Relaxed structures: BaMgLa2O5

In BaMgLa2O5, every Ba atom was replaced by Ca, Sr or Pb. Each began in the structure of BaMgLa2O5, and the atoms and the lattice relaxed within its symmetry.

BaMgLa2O5 (Immm), relaxed in PBEsol (VASP):
{"group": "Immm", "cell": {"a": 3.866, "b": 5.995, "c": 11.816}, "sites": [["Ba", "2a", 0, 0, 0], ["La", "4j", 0, 0.5, 0.2042], ["Mg", "2c", 0, 0, 0.5], ["O", "2d", 0, 0.5, 0], ["O", "8l", 0, 0.2416, 0.3581]]}

BaMgLa2O5 (Immm), relaxed in rSCAN (VASP):
{"group": "Immm", "cell": {"a": 3.881, "b": 6.039, "c": 11.869}, "sites": [["Ba", "2a", 0, 0, 0], ["La", "4j", 0, 0.5, 0.2041], ["Mg", "2c", 0, 0, 0.5], ["O", "2d", 0, 0.5, 0], ["O", "8l", 0, 0.2408, 0.3585]]}

BaMgLa2O5 (Immm), relaxed in PBEsol+D3 (SIESTA):
{"group": "Immm", "cell": {"a": 3.86, "b": 5.966, "c": 11.83}, "sites": [["Ba", "2a", 0, 0, 0], ["La", "4j", 0, 0.5, 0.2042], ["Mg", "2c", 0, 0, 0.5], ["O", "2d", 0, 0.5, 0], ["O", "8l", 0, 0.2422, 0.3586]]}

CaMgLa2O5 (Immm), unstable to distortion according to a learned potential, relaxed in PBEsol (VASP):
{"group": "Immm", "cell": {"a": 3.797, "b": 5.857, "c": 11.746}, "sites": [["Ca", "2a", 0, 0, 0], ["La", "4j", 0, 0.5, 0.2029], ["Mg", "2c", 0, 0, 0.5], ["O", "2d", 0, 0.5, 0], ["O", "8l", 0, 0.2488, 0.3624]]}

CaMgLa2O5 (Immm), unstable to distortion according to a learned potential, relaxed in rSCAN (VASP):
{"group": "Immm", "cell": {"a": 3.803, "b": 5.887, "c": 11.79}, "sites": [["Ca", "2a", 0, 0, 0], ["La", "4j", 0, 0.5, 0.2028], ["Mg", "2c", 0, 0, 0.5], ["O", "2d", 0, 0.5, 0], ["O", "8l", 0, 0.2488, 0.3633]]}

CaMgLa2O5 (Immm), unstable to distortion according to a learned potential, relaxed in PBEsol+D3 (SIESTA):
{"group": "Immm", "cell": {"a": 3.783, "b": 5.81, "c": 11.774}, "sites": [["Ca", "2a", 0, 0, 0], ["La", "4j", 0, 0.5, 0.2025], ["Mg", "2c", 0, 0, 0.5], ["O", "2d", 0, 0.5, 0], ["O", "8l", 0, 0.2505, 0.3634]]}

SrMgLa2O5 (Immm), unstable to distortion according to a learned potential, relaxed in PBEsol (VASP):
{"group": "Immm", "cell": {"a": 3.826, "b": 5.918, "c": 11.781}, "sites": [["La", "4j", 0, 0.5, 0.2034], ["Mg", "2c", 0, 0, 0.5], ["O", "2d", 0, 0.5, 0], ["O", "8l", 0, 0.2459, 0.3606], ["Sr", "2a", 0, 0, 0]]}

SrMgLa2O5 (Immm), unstable to distortion according to a learned potential, relaxed in rSCAN (VASP):
{"group": "Immm", "cell": {"a": 3.835, "b": 5.95, "c": 11.83}, "sites": [["La", "4j", 0, 0.5, 0.2033], ["Mg", "2c", 0, 0, 0.5], ["O", "2d", 0, 0.5, 0], ["O", "8l", 0, 0.2457, 0.3613], ["Sr", "2a", 0, 0, 0]]}

SrMgLa2O5 (Immm), unstable to distortion according to a learned potential, relaxed in PBEsol+D3 (SIESTA):
{"group": "Immm", "cell": {"a": 3.813, "b": 5.872, "c": 11.798}, "sites": [["La", "4j", 0, 0.5, 0.2031], ["Mg", "2c", 0, 0, 0.5], ["O", "2d", 0, 0.5, 0], ["O", "8l", 0, 0.2474, 0.3615], ["Sr", "2a", 0, 0, 0]]}

PbMgLa2O5 (Immm), unstable to distortion according to a learned potential, relaxed in PBEsol (VASP):
{"group": "Immm", "cell": {"a": 3.853, "b": 5.945, "c": 11.716}, "sites": [["La", "4j", 0, 0.5, 0.2042], ["Mg", "2c", 0, 0, 0.5], ["O", "2d", 0, 0.5, 0], ["O", "8l", 0, 0.2409, 0.359], ["Pb", "2a", 0, 0, 0]]}

PbMgLa2O5 (Immm), unstable to distortion according to a learned potential, relaxed in rSCAN (VASP):
{"group": "Immm", "cell": {"a": 3.858, "b": 5.967, "c": 11.755}, "sites": [["La", "4j", 0, 0.5, 0.204], ["Mg", "2c", 0, 0, 0.5], ["O", "2d", 0, 0.5, 0], ["O", "8l", 0, 0.2416, 0.3602], ["Pb", "2a", 0, 0, 0]]}

PbMgLa2O5 (Immm), unstable to distortion according to a learned potential, relaxed in PBEsol+D3 (SIESTA):
{"group": "Immm", "cell": {"a": 3.84, "b": 5.921, "c": 11.772}, "sites": [["La", "4j", 0, 0.5, 0.2038], ["Mg", "2c", 0, 0, 0.5], ["O", "2d", 0, 0.5, 0], ["O", "8l", 0, 0.242, 0.3595], ["Pb", "2a", 0, 0, 0]]}

PbMgLa2O5 (Immm), held on the lattice of BaMgLa2O5, relaxed in r2SCAN (VASP):
{"group": "Immm", "cell": {"a": 3.887, "b": 6.047, "c": 11.883}, "sites": [["La", "4j", 0, 0.5, 0.204], ["Mg", "2c", 0, 0, 0.5], ["O", "2d", 0, 0.5, 0], ["O", "8l", 0, 0.2401, 0.3588], ["Pb", "2a", 0, 0, 0]]}

PbMgLa2O5 (Immm), held on the lattice of BaMgLa2O5, relaxed in PBEsol (VASP):
{"group": "Immm", "cell": {"a": 3.866, "b": 5.995, "c": 11.816}, "sites": [["La", "4j", 0, 0.5, 0.204], ["Mg", "2c", 0, 0, 0.5], ["O", "2d", 0, 0.5, 0], ["O", "8l", 0, 0.2402, 0.3581], ["Pb", "2a", 0, 0, 0]]}

PbMgLa2O5 (Immm), held on the lattice of BaMgLa2O5, relaxed in rSCAN (VASP):
{"group": "Immm", "cell": {"a": 3.881, "b": 6.038, "c": 11.869}, "sites": [["La", "4j", 0, 0.5, 0.2039], ["Mg", "2c", 0, 0, 0.5], ["O", "2d", 0, 0.5, 0], ["O", "8l", 0, 0.2406, 0.3591], ["Pb", "2a", 0, 0, 0]]}

PbMgLa2O5 (Immm), held on the lattice of BaMgLa2O5, relaxed in PBEsol+D3 (SIESTA):
{"group": "Immm", "cell": {"a": 3.86, "b": 5.966, "c": 11.83}, "sites": [["La", "4j", 0, 0.5, 0.2039], ["Mg", "2c", 0, 0, 0.5], ["O", "2d", 0, 0.5, 0], ["O", "8l", 0, 0.2411, 0.3587], ["Pb", "2a", 0, 0, 0]]}
